Relaxed point defects in Zn3BeS4 (R3m)

Each is one defect in a periodic cell, named by the atoms that it adds and removes. Nearby atoms may have rearranged, and its site needn't be the most stable one. Unless it was free, the lattice is the bulk crystal's, which may come from another functional.

P in place of one S atom (Be7PS27Zn21, charge -1), relaxed in r2SCAN:
56
Lattice="-9.3054 3.2235 0 -1.8611 9.6705 0 0 -4.298 -12.1981" pbc="T T T"
S -1.861 -3.223 -11.376
S -7.441 0.004 -11.37
S -9.31 3.222 -11.378
S -1.863 3.226 -11.351
S -7.444 6.446 -11.372
S -3.726 0 -11.349
S -5.584 3.227 -11.348
Be -7.445 0.006 -9.284
Be -3.72 -0.005 -9.28
Be -9.312 3.226 -9.293
Be -5.593 3.232 -9.279
Be -1.856 3.233 -9.281
Be -7.446 6.449 -9.288
Be -3.726 6.448 -9.29
S -9.307 1.081 -8.66
S -5.582 1.079 -8.655
S -1.856 1.086 -8.655
S -7.456 4.303 -8.658
S -3.72 4.308 -8.657
S -9.293 7.532 -8.655
S -5.582 7.521 -8.654
Zn -9.316 1.07 -6.319
Zn -5.586 1.071 -6.323
Zn -1.865 1.086 -6.324
Zn -7.449 4.289 -6.325
Zn -3.72 4.311 -6.321
Zn -9.296 7.529 -6.326
Zn -5.561 7.51 -6.317
S -1.855 -1.049 -5.495
S -7.447 2.142 -5.473
S -3.733 2.158 -5.475
S -9.301 5.377 -5.483
S -5.595 5.359 -5.493
S -1.843 5.368 -5.496
S -7.426 8.594 -5.475
Zn -7.47 2.11 -3.138
Zn -3.751 2.194 -3.139
Zn -9.311 5.372 -3.149
Zn -5.537 5.409 -3.134
Zn -1.92 5.401 -3.135
Zn -3.723 8.542 -3.132
Zn -7.403 8.591 -3.136
S -9.296 3.238 -2.322
S -5.633 3.225 -2.325
S -1.855 3.213 -2.323
S -7.463 6.445 -2.319
P -3.724 6.452 -2.329
S -9.28 9.633 -2.322
S -5.568 9.716 -2.326
Zn -3.725 6.447 -0.077
Zn -5.574 3.227 -0.016
Zn -1.881 3.228 -0.016
Zn -7.435 6.453 -0.012
Zn -9.323 9.674 -0.013
Zn -5.588 9.659 -0.017
Zn -11.164 12.883 -0.014
